Relaxed crystal structures

Sr2ZnSeO6 (P63/mmc), relaxed in r2SCAN:
{"group": "P6_3/mmc", "cell": {"a": 5.378, "c": 10.417}, "sites": [["Sr", "4f", "1/3", "2/3", 0.5694], ["Zn", "2b", 0, 0, 0.25], ["Se", "2c", "1/3", "2/3", 0.25], ["O", "12k", 0.1809, 0.3618, 0.1348]]}

Sr2ZnSeO6 (Fm-3m), relaxed in r2SCAN:
{"group": "Fm-3m", "cell": {"a": 7.738}, "sites": [["Sr", "8c", 0.25, 0.25, 0.25], ["Zn", "4b", 0.5, 0.5, 0.5], ["Se", "4a", 0, 0, 0], ["O", "24e", 0.2335, 0, 0]]}

Sr2ZnSeO6 (R-3m), relaxed in r2SCAN:
{"group": "R-3m", "cell": {"a": 5.52, "c": 27.581}, "sites": [["Sr", "6c", 0, 0, 0.1288], ["Sr", "6c", 0, 0, 0.2845], ["Zn", "6c", 0, 0, 0.4052], ["Se", "3a", 0, 0, 0], ["Se", "3b", 0, 0, 0.5], ["O", "18h", 0.1538, -0.1538, 0.4616], ["O", "18h", -0.181, 0.181, 0.3714]]}

Sr2ZnSeO6 (Pnma), relaxed in r2SCAN:
{"group": "Pnma", "cell": {"a": 12.505, "b": 5.996, "c": 9.126}, "sites": [["Sr", "4c", 0.0975, 0.25, 0.0163], ["Sr", "4c", 0.0653, 0.75, 0.6529], ["Zn", "4c", 0.0693, 0.75, 0.2207], ["Se", "4c", 0.205, 0.25, 0.4217], ["O", "8d", -0.0016, 1.0027, 0.1697], ["O", "8d", 0.1301, 0.4736, 0.451], ["O", "4c", 0.3091, 0.25, 0.5317], ["O", "4c", 0.2431, 0.25, 0.2486]]}

Sr2ZnSeO6 (Pc), relaxed in r2SCAN:
{"group": "Pn", "cell": {"a": 5.608, "b": 15.3, "c": 7.165, "beta": 88.18}, "sites": [["Zn", "2a", 0.296, 0.0783, 0.343], ["Zn", "2a", 0.2955, 0.0741, 0.8608], ["O", "2a", -0.0356, 0.0435, 0.3815], ["O", "2a", -0.0353, 0.0417, 0.8147], ["O", "2a", 0.3587, 0.1318, 0.0965], ["O", "2a", 0.3991, 0.1054, 0.601], ["Sr", "2a", 0.7511, 0.0603, 0.1016], ["Sr", "2a", 0.8138, 0.1475, 0.5982], ["Sr", "2a", 0.2786, 0.2779, 1.072], ["Se", "2a", 0.7879, 0.38, 0.241], ["O", "2a", 0.7262, 0.4303, 0.4371], ["O", "2a", 1.0522, 0.2884, 0.751], ["O", "2a", 0.8237, 0.2733, 0.2503], ["O", "2a", 0.3099, 0.28, 0.418], ["Sr", "2a", 0.3119, 0.5383, 0.2837], ["Se", "2a", 0.2802, 0.3274, 0.6198], ["O", "2a", 0.5185, 0.3172, 0.7484], ["O", "2a", 0.534, 0.5803, 0.6363], ["O", "2a", 0.2153, 0.4317, 0.5917], ["O", "2a", 0.5669, 0.4025, 1.1004]]}

Sr2ZnSeO6 (P1), relaxed in r2SCAN:
{"group": "P1", "cell": {"a": 5.761, "b": 29.077, "c": 7.022, "alpha": 86.54, "beta": 90.01, "gamma": 91.59}, "sites": [["Zn", "1a", 0.3, 0.041, 0.333], ["Zn", "1a", 0.3004, 0.0327, 0.8225], ["O", "1a", 1.0278, -0.0034, 0.3413], ["O", "1a", 1.0193, -0.0057, 0.8396], ["O", "1a", 0.35, 0.0581, 0.0652], ["O", "1a", 0.3759, 0.0591, 0.5807], ["Sr", "1a", 0.771, 0.0317, 0.0837], ["Sr", "1a", 0.7777, 0.0335, 0.5803], ["Zn", "1a", 0.7879, 0.9419, 0.3542], ["Zn", "1a", 0.7876, 0.9403, 0.8534], ["O", "1a", 0.5422, 0.9862, 0.3411], ["O", "1a", 0.5395, 0.9833, 0.8447], ["O", "1a", 0.8527, 0.91, 0.1132], ["O", "1a", 0.8511, 0.9093, 0.6097], ["Sr", "1a", 0.2688, 0.9481, 0.1049], ["Sr", "1a", 0.2733, 0.9467, 0.5984], ["Sr", "1a", 0.2968, 0.1353, -0.0489], ["Se", "1a", 0.2709, 0.161, 0.4962], ["O", "1a", 0.0495, 0.1433, 0.6389], ["O", "1a", 0.2926, 0.132, 0.306], ["O", "1a", 0.5031, 0.1606, 0.6323], ["O", "1a", 0.2106, 0.2148, 0.4278], ["Se", "1a", 0.804, 0.1819, 0.1163], ["O", "1a", 0.7316, 0.2063, 0.3098], ["O", "1a", 0.8133, 0.125, 0.1224], ["O", "1a", 0.0502, 0.2028, 0.0228], ["O", "1a", 0.597, 0.1979, -0.035], ["Sr", "1a", 0.8321, 0.2278, 0.6421], ["Sr", "1a", 0.3773, 0.265, 0.1427], ["Se", "1a", 0.3135, 0.304, 0.6188], ["O", "1a", 0.3857, 0.3542, 0.6993], ["O", "1a", 0.278, 0.2632, 0.7877], ["O", "1a", 0.5323, 0.2924, 0.4768], ["O", "1a", 0.0669, 0.3071, 0.4991], ["Se", "1a", 0.8532, 0.3364, -0.0243], ["O", "1a", 0.7766, 0.2875, 0.8871], ["O", "1a", 0.8555, 0.3806, 0.8184], ["O", "1a", 0.6452, 0.3437, 0.1343], ["O", "1a", 0.1093, 0.335, 0.0789], ["Sr", "1a", 0.7834, 0.3762, 0.4621], ["Zn", "1a", 0.8796, 0.7474, 0.6544], ["Zn", "1a", 0.8793, 0.7557, 0.1421], ["O", "1a", 0.152, 0.7918, 0.6409], ["O", "1a", 0.1602, 0.7942, 0.1391], ["O", "1a", 0.8284, 0.7299, 0.3963], ["O", "1a", 0.8049, 0.7298, 0.9119], ["Sr", "1a", 0.4081, 0.7567, 0.4012], ["Sr", "1a", 0.4025, 0.7549, 0.8992], ["Zn", "1a", 0.3916, 0.8463, 0.6273], ["Zn", "1a", 0.3922, 0.8483, 0.125], ["O", "1a", 0.6376, 0.8022, 0.6353], ["O", "1a", 0.6399, 0.8052, 0.1386], ["O", "1a", 0.3282, 0.8788, 0.3704], ["O", "1a", 0.3272, 0.8786, 0.8661], ["Sr", "1a", 0.9089, 0.8411, 0.38], ["Sr", "1a", 0.9083, 0.8408, 0.8737], ["Sr", "1a", 0.8824, 0.6527, 0.3221], ["Se", "1a", 0.9077, 0.6273, 0.8798], ["O", "1a", 0.1292, 0.6449, 0.0138], ["O", "1a", 0.886, 0.6563, 0.6751], ["O", "1a", 0.6754, 0.6279, 0.0155], ["O", "1a", 0.9676, 0.5735, 0.8385], ["Se", "1a", 0.3747, 0.6062, 0.5104], ["O", "1a", 0.4472, 0.5819, 0.7162], ["O", "1a", 0.3651, 0.6631, 0.488], ["O", "1a", 0.1287, 0.5853, 0.4275], ["O", "1a", 0.5817, 0.5902, 0.3671], ["Sr", "1a", 0.3466, 0.5604, 0.0591], ["Sr", "1a", 0.8014, 0.5231, 0.5784], ["Se", "1a", 0.865, 0.4842, 0.0738], ["O", "1a", 0.793, 0.434, 0.1793], ["O", "1a", 0.9006, 0.525, 0.2224], ["O", "1a", 0.6461, 0.4958, 0.9261], ["O", "1a", 0.1115, 0.4811, 0.9556], ["Se", "1a", 0.3255, 0.4518, 0.4469], ["O", "1a", 0.402, 0.5007, 0.3338], ["O", "1a", 0.3233, 0.4076, 0.3117], ["O", "1a", 0.5334, 0.4445, 0.6093], ["O", "1a", 0.0694, 0.4531, 0.5493], ["Sr", "1a", 0.3949, 0.4119, 0.9532]]}

Sr2ZnSeO6 (R-3), relaxed in r2SCAN:
{"group": "R-3", "cell": {"a": 5.485, "c": 13.361}, "sites": [["Sr", "6c", 0, 0, 0.25], ["Zn", "3b", 0, 0, 0.5], ["Se", "3a", 0, 0, 0], ["O", "18f", 0.1802, 0.3101, 0.078]]}

Sr2ZnSeO6 (I4/m), relaxed in r2SCAN:
{"group": "I4/m", "cell": {"a": 5.45, "c": 7.815}, "sites": [["Sr", "4d", 0, 0.5, 0.25], ["Zn", "2b", 0, 0, 0.5], ["Se", "2a", 0, 0, 0], ["O", "4e", 0, 0, 0.2317], ["O", "8h", 0.2572, 0.2102, 0]]}

Sr2ZnSeO6 (P21), relaxed in r2SCAN:
{"group": "P2_1", "cell": {"a": 6.933, "b": 5.652, "c": 8.125, "beta": 106.78}, "sites": [["Zn", "2a", 0.1367, 0, 0.0251], ["O", "2a", 0.1224, 0.3345, 0.032], ["O", "2a", 0.3684, 0.8104, 0.0785], ["Sr", "2a", 0.6925, 0.0161, 0.1534], ["Sr", "2a", 0.2866, 0.5572, 0.2968], ["Se", "2a", 0.2048, 0.0009, 0.5549], ["O", "2a", 0.0789, 0.9484, 0.3538], ["O", "2a", 0.3154, 0.2607, 0.5736], ["O", "2a", 0.3859, 0.7973, 0.6092], ["O", "2a", 1.0729, -0.0329, 0.6914]]}

Sr2ZnSeO6 (P21/c), relaxed in r2SCAN:
{"group": "P2_1/c", "cell": {"a": 6.896, "b": 5.674, "c": 16.363, "beta": 107}, "sites": [["Zn", "4e", 0.1368, 0.7034, 0.26], ["O", "4e", 0.1219, 0.0363, 0.2675], ["O", "4e", 0.3653, 0.5067, 0.2893], ["Sr", "4e", 0.6926, 0.7084, 0.3266], ["Sr", "4e", 0.2906, 0.2509, 0.3984], ["Se", "4e", 0.1985, 0.7605, 0.5316], ["O", "4e", 0.0508, 0.822, 0.4363], ["O", "4e", 0.3641, 0.9797, 0.5623], ["O", "4e", 0.3339, 0.523, 0.5288], ["O", "4e", 0.0836, 0.7045, 0.6047]]}

Sr2ZnSeO6 (P212121), relaxed in r2SCAN:
{"group": "P2_12_12_1", "cell": {"a": 7.154, "b": 5.477, "c": 16.344}, "sites": [["Zn", "4a", 0.1327, 0.0116, 0.2622], ["O", "4a", 0.1095, 0.3516, 0.2473], ["O", "4a", 0.3433, 0.8241, 0.285], ["Sr", "4a", 0.6215, 0.0409, 0.3272], ["Sr", "4a", 0.1804, 0.5528, 0.3833], ["Se", "4a", 0.6736, 0.5101, 0.4665], ["O", "4a", 0.6819, 0.442, 0.5641], ["O", "4a", 0.8502, 0.4066, 0.4119], ["O", "4a", 0.6649, 0.8118, 0.4623], ["O", "4a", 0.4891, 0.3895, 0.4217]]}

Sr2ZnSeO6 (P21/c), relaxed in r2SCAN:
{"group": "P2_1/a", "cell": {"a": 14.211, "b": 5.688, "c": 8.114, "beta": 106.08}, "sites": [["Zn", "4e", 0.3228, 0.8432, 0.0353], ["O", "4e", 0.3044, 0.1704, 0.0243], ["O", "4e", 0.4287, 0.6379, 0.0862], ["Sr", "4e", 0.3933, 0.3722, 0.8383], ["Sr", "4e", 0.3753, 0.3923, 0.2897], ["Se", "4e", 0.3591, 0.8529, 0.5526], ["O", "4e", 0.2908, 0.8062, 0.3554], ["O", "4e", 0.4094, 0.1138, 0.5694], ["O", "4e", 0.4409, 0.638, 0.5923], ["O", "4e", 0.2994, 0.8171, 0.6982]]}

Sr2ZnSeO6 (I4/mcm), relaxed in r2SCAN:
{"group": "I4/mcm", "cell": {"a": 5.922, "c": 16.017}, "sites": [["Sr", "8f", 0, 0, 0.1013], ["Zn", "4d", 0, 0.5, 0], ["Se", "4b", 0, 0.5, 0.25], ["O", "8h", 0.2184, 0.7184, 0], ["O", "16l", 0.1526, 0.6526, 0.3153]]}

Sr2ZnSeO6 (P21/c), relaxed in r2SCAN:
{"group": "P2_1/n", "cell": {"a": 12.2, "b": 5.723, "c": 8.935, "beta": 98.78}, "sites": [["Zn", "4e", 0.2969, 0.765, 0.3322], ["O", "4e", 0.2986, 0.0948, 0.3287], ["O", "4e", 0.3777, 0.5698, 0.4744], ["Sr", "4e", 0.478, 0.307, 0.3246], ["Sr", "4e", 0.2408, 0.3003, 0.5445], ["Se", "4e", 0.071, 0.7503, 0.6319], ["O", "4e", 0.0989, 0.6624, 0.467], ["O", "4e", 0.1461, -0.0192, 0.6946], ["O", "4e", 0.1084, 0.5407, 0.7571], ["O", "4e", 0.941, 0.8276, 0.6308]]}

Sr2ZnSeO6 (Pca21), relaxed in r2SCAN:
{"group": "Pca2_1", "cell": {"a": 13.114, "b": 8.122, "c": 5.705}, "sites": [["Sr", "4a", 0.0938, 0.1026, 0], ["Sr", "4a", 0.1134, 0.6484, 0.0693], ["Zn", "4a", 0.1816, 0.893, 0.504], ["Se", "4a", 0.1451, 0.3624, 0.5343], ["O", "4a", 0.0623, 0.3191, 0.3249], ["O", "4a", 0.069, 0.8944, 0.3039], ["O", "4a", 0.0771, 0.4053, 0.7702], ["O", "4a", 0.1904, 0.8644, 0.832], ["O", "4a", 0.2098, 0.524, 0.4442], ["O", "4a", 0.2163, 0.2022, 0.5989]]}

Sr2ZnO2(SO4) (Pca21), relaxed in r2SCAN:
{"group": "Pca2_1", "cell": {"a": 12.981, "b": 7.94, "c": 5.635}, "sites": [["Sr", "4a", 0.0975, 0.1094, 0], ["Sr", "4a", 0.1119, 0.6414, 0.0679], ["Zn", "4a", 0.1791, 0.8903, 0.5025], ["S", "4a", 0.1443, 0.3682, 0.5271], ["O", "4a", 0.0697, 0.3358, 0.3304], ["O", "4a", 0.0659, 0.8927, 0.3009], ["O", "4a", 0.0834, 0.4038, 0.7453], ["O", "4a", 0.1907, 0.865, 0.8327], ["O", "4a", 0.206, 0.5172, 0.4603], ["O", "4a", 0.2089, 0.2187, 0.5695]]}

Sr2ZnO2(SO4) (P21), relaxed in r2SCAN:
{"group": "P2_1", "cell": {"a": 6.815, "b": 5.599, "c": 7.973, "beta": 106.61}, "sites": [["Zn", "2a", 0.1421, 0, 0.0267], ["O", "2a", 0.1204, 0.3343, 0.034], ["O", "2a", 0.3732, 0.8059, 0.0798], ["Sr", "2a", 0.6991, 0.0137, 0.1604], ["Sr", "2a", 0.287, 0.5559, 0.3031], ["S", "2a", 0.2077, 0.0029, 0.5527], ["O", "2a", 0.089, 0.9608, 0.3692], ["O", "2a", 0.313, 0.2369, 0.5688], ["O", "2a", 0.3695, 0.8121, 0.6033], ["O", "2a", 1.0812, -0.0134, 0.6739]]}

Sr2ZnSeO6 (Pca21), relaxed in r2SCAN+rVV10:
{"group": "Pca2_1", "cell": {"a": 13.057, "b": 8.05, "c": 5.687}, "sites": [["Sr", "4a", 0.094, 0.1024, 0], ["Sr", "4a", 0.1131, 0.6466, 0.0714], ["Zn", "4a", 0.1814, 0.8924, 0.5049], ["Se", "4a", 0.1453, 0.3618, 0.535], ["O", "4a", 0.0623, 0.3196, 0.324], ["O", "4a", 0.0686, 0.8943, 0.3041], ["O", "4a", 0.0769, 0.4052, 0.7714], ["O", "4a", 0.1903, 0.8626, 0.833], ["O", "4a", 0.2108, 0.5243, 0.4449], ["O", "4a", 0.2163, 0.1996, 0.6003]]}
